Relaxed structures: Fm-3m Pt(110) on I4/mmm TiH2(112)

4 cells of Pt(110) on 3 of TiH2(112), with [1-10] along [1-31]; the film is strained by −0.6% and −4.4% in the plane and +4.8% along its normal. The learned potential PET-MAD placed the film on the substrate, for up to three pairs of terminations. DFT then relaxed up to 6 Å on each side of the interface, with the rest of the substrate held and the rest of the film rigid, and the same atoms of each slab alone.

The interface (H42Pt36Ti21), relaxed in r2SCAN+rVV10:
99
Lattice="3.073 4.5169 0 -6.1459 4.5169 0 0 0 35.84" pbc="T T F"
H -1.012 1.082 6.635
H -4.082 3.429 6.637
H -1.009 3.429 6.637
H 2.064 3.429 6.637
H -4.085 5.599 6.635
H -1.012 5.599 6.635
Ti -5.615 4.515 7.049
Ti -2.542 4.515 7.049
Ti 0.531 4.515 7.049
Ti -1.032 2.256 8.193
Ti -4.105 6.773 8.193
Ti -1.032 6.773 8.193
H 0.505 1.2 8.349
H -2.568 3.314 8.348
H 0.505 3.314 8.348
H -2.568 5.716 8.349
H 0.505 5.716 8.349
H -2.568 7.83 8.348
H -1.078 1.142 9.775
H -4.152 3.369 9.775
H -1.079 3.369 9.775
H 1.994 3.369 9.775
Ti -5.686 4.516 9.801
Ti -2.613 4.516 9.801
Ti 0.46 4.516 9.801
H -4.151 5.659 9.775
H -1.078 5.659 9.775
H 0.37 1.129 11.301
Ti -1.166 2.258 11.301
H -2.703 3.388 11.301
H 0.37 3.388 11.301
H -2.703 5.646 11.301
H 0.37 5.646 11.301
Ti -4.239 6.775 11.301
Ti -1.166 6.775 11.301
H -2.703 7.904 11.301
H 1.858 3.397 12.828
Ti -2.727 4.495 12.812
Ti 0.323 4.535 12.83
H -4.292 5.585 12.815
H -1.2 5.643 12.85
H -1.215 1.176 12.908
H -4.292 3.383 12.854
H -1.206 3.38 12.881
Ti -5.868 4.52 12.855
H 0.305 3.273 14.166
H -2.76 3.375 14.325
Ti -4.34 6.731 14.301
H -2.74 5.612 14.374
H 0.32 5.627 14.404
Ti -1.217 6.775 14.417
H -2.798 7.887 14.45
H 0.232 1.047 14.487
Ti -1.219 2.305 14.572
H 1.536 3.861 15.513
H -1.066 3.957 15.593
H -4.303 5.517 15.7
H -4.332 3.444 15.77
Ti -2.801 4.403 15.889
H -2.453 2.283 16.16
Ti -5.863 4.51 16.213
H -1.553 5.885 16.239
Pt 1.275 2.816 16.769
Ti -0.15 4.796 17.17
Pt -1.25 1.92 17.336
Pt -2.465 6.495 17.68
Pt -4.127 4.263 18.028
Pt 2.559 4.256 18.888
Pt -1.676 4.134 19.021
Pt 1.13 1.949 19.214
Pt -0.225 6.429 19.171
Pt -1.096 1.945 20.614
Pt 0.463 4.205 20.579
Pt -2.637 6.506 20.55
Pt -4.181 4.227 20.687
Pt -1.856 4.236 22.041
Pt -0.336 6.481 22.045
Pt 1.209 1.979 22.06
Pt 2.726 4.23 22.058
Pt -1.101 1.975 23.509
Pt -4.174 4.234 23.509
Pt 0.435 4.234 23.509
Pt -2.638 6.492 23.509
Pt 1.203 1.976 24.953
Pt -1.87 4.234 24.953
Pt 2.739 4.234 24.953
Pt -0.334 6.492 24.953
Pt -1.102 1.975 26.425
Pt -4.175 4.234 26.425
Pt 0.435 4.234 26.425
Pt -2.638 6.492 26.425
Pt 1.205 1.972 27.935
Pt -1.868 4.231 27.935
Pt 2.742 4.231 27.935
Pt -0.331 6.489 27.935
Pt -1.099 1.973 29.24
Pt -4.172 4.231 29.24
Pt 0.438 4.231 29.24
Pt -2.635 6.49 29.24

The strained slab of Fm-3m Pt(110) alone (Pt36), relaxed in r2SCAN+rVV10:
36
Lattice="3.073 4.5169 0 -6.1459 4.5169 0 0 0 25.6" pbc="T T F"
Pt -1.121 1.995 7.13
Pt -4.193 4.253 7.13
Pt 0.416 4.253 7.13
Pt -2.657 6.512 7.13
Pt 1.184 1.994 8.434
Pt -1.889 4.253 8.434
Pt 2.721 4.253 8.434
Pt -0.352 6.511 8.434
Pt -1.121 1.994 9.926
Pt -4.193 4.253 9.926
Pt 0.416 4.253 9.926
Pt -2.657 6.511 9.926
Pt 1.184 1.995 11.366
Pt -1.889 4.253 11.366
Pt 2.721 4.253 11.366
Pt -0.352 6.512 11.366
Pt -1.121 1.995 12.803
Pt -4.194 4.254 12.803
Pt 0.416 4.254 12.803
Pt -2.657 6.512 12.803
Pt 1.184 1.996 14.247
Pt -1.889 4.254 14.247
Pt 2.72 4.254 14.247
Pt -0.353 6.513 14.247
Pt -1.121 1.996 15.719
Pt -4.194 4.254 15.719
Pt 0.415 4.254 15.719
Pt -2.658 6.513 15.719
Pt 1.186 1.992 17.229
Pt -1.887 4.251 17.229
Pt 2.723 4.251 17.229
Pt -0.35 6.509 17.229
Pt -1.118 1.993 18.534
Pt -4.191 4.252 18.534
Pt 0.418 4.251 18.534
Pt -2.655 6.51 18.534
